Relaxed structures from a DFT study of a vacancy of Ni in NiSi2 (Fm-3m)

They can include metastable forms and reference structures, such as a clean host or a free molecule. Learned potentials proposed many of the starting structures, and made any amorphous part.

A periodic cell (Ni31Si64), relaxed in PBEsol:
95
Lattice="0 0 10.7796 10.7796 0 0 0 10.7796 0" pbc="T T T"
Si 1.353 1.347 1.34
Si 4.113 1.278 1.27
Si 6.665 1.278 1.27
Si 9.425 1.347 1.34
Si 1.355 4.037 1.339
Si 4.045 4.039 1.34
Si 6.734 4.039 1.34
Si 9.424 4.037 1.339
Si 1.357 6.75 1.338
Si 4.045 6.746 1.34
Si 6.734 6.746 1.34
Si 9.423 6.749 1.339
Si 1.353 9.438 1.34
Si 9.426 9.438 1.34
Si 4.115 9.507 1.272
Si 6.663 9.507 1.272
Ni 2.707 0.003 2.678
Ni 8.071 0.003 2.678
Ni 0 2.695 2.689
Ni 5.389 2.684 2.677
Ni 2.696 5.393 2.689
Ni 8.083 5.392 2.689
Ni 0 8.089 2.689
Ni 5.389 8.098 2.68
Si 1.356 1.346 4.03
Si 4.045 1.347 4.033
Si 6.734 1.347 4.033
Si 9.423 1.346 4.029
Si 1.35 4.042 4.035
Si 4.046 4.036 4.029
Si 6.733 4.036 4.029
Si 9.429 4.042 4.035
Si 1.35 6.743 4.035
Si 4.046 6.748 4.031
Si 6.733 6.748 4.03
Si 9.429 6.743 4.035
Si 1.356 9.439 4.029
Si 4.045 9.437 4.032
Si 6.734 9.437 4.032
Si 9.423 9.439 4.029
Ni -0.001 0.003 5.385
Ni 5.389 0.002 5.386
Ni 2.696 2.697 5.385
Ni 8.083 2.696 5.386
Ni -0.001 5.392 5.386
Ni 5.389 5.391 5.386
Ni 2.695 8.089 5.386
Ni 8.083 8.089 5.385
Si 1.356 1.346 6.741
Si 4.045 1.347 6.739
Si 6.734 1.347 6.739
Si 9.423 1.346 6.742
Si 1.35 4.042 6.736
Si 4.047 4.036 6.743
Si 6.732 4.035 6.742
Si 9.428 4.042 6.736
Si 1.35 6.743 6.736
Si 4.046 6.748 6.741
Si 6.733 6.748 6.741
Si 9.429 6.743 6.736
Si 1.355 9.439 6.742
Si 4.045 9.438 6.739
Si 6.734 9.437 6.739
Si 9.423 9.439 6.742
Ni 2.706 0.003 8.093
Ni 8.072 0.003 8.093
Ni 0 2.696 8.082
Ni 5.389 2.683 8.094
Ni 2.696 5.392 8.082
Ni 8.082 5.393 8.082
Ni 0 8.088 8.082
Ni 5.389 8.098 8.092
Si 1.353 1.348 9.431
Si 9.426 1.347 9.431
Si 1.355 4.037 9.432
Si 4.045 4.039 9.431
Si 6.734 4.039 9.431
Si 9.424 4.037 9.432
Si 1.357 6.749 9.433
Si 4.045 6.746 9.431
Si 6.734 6.746 9.431
Si 9.422 6.749 9.433
Si 1.353 9.438 9.431
Si 9.426 9.438 9.431
Si 4.113 1.278 9.501
Si 6.666 1.278 9.501
Si 4.115 9.507 9.499
Si 6.664 9.507 9.499
Ni 0 0.003 10.775
Ni 2.706 2.687 10.775
Ni 8.073 2.687 10.775
Ni 0 5.394 10.775
Ni 5.389 5.392 10.775
Ni 2.709 8.102 10.775
Ni 8.071 8.101 10.775
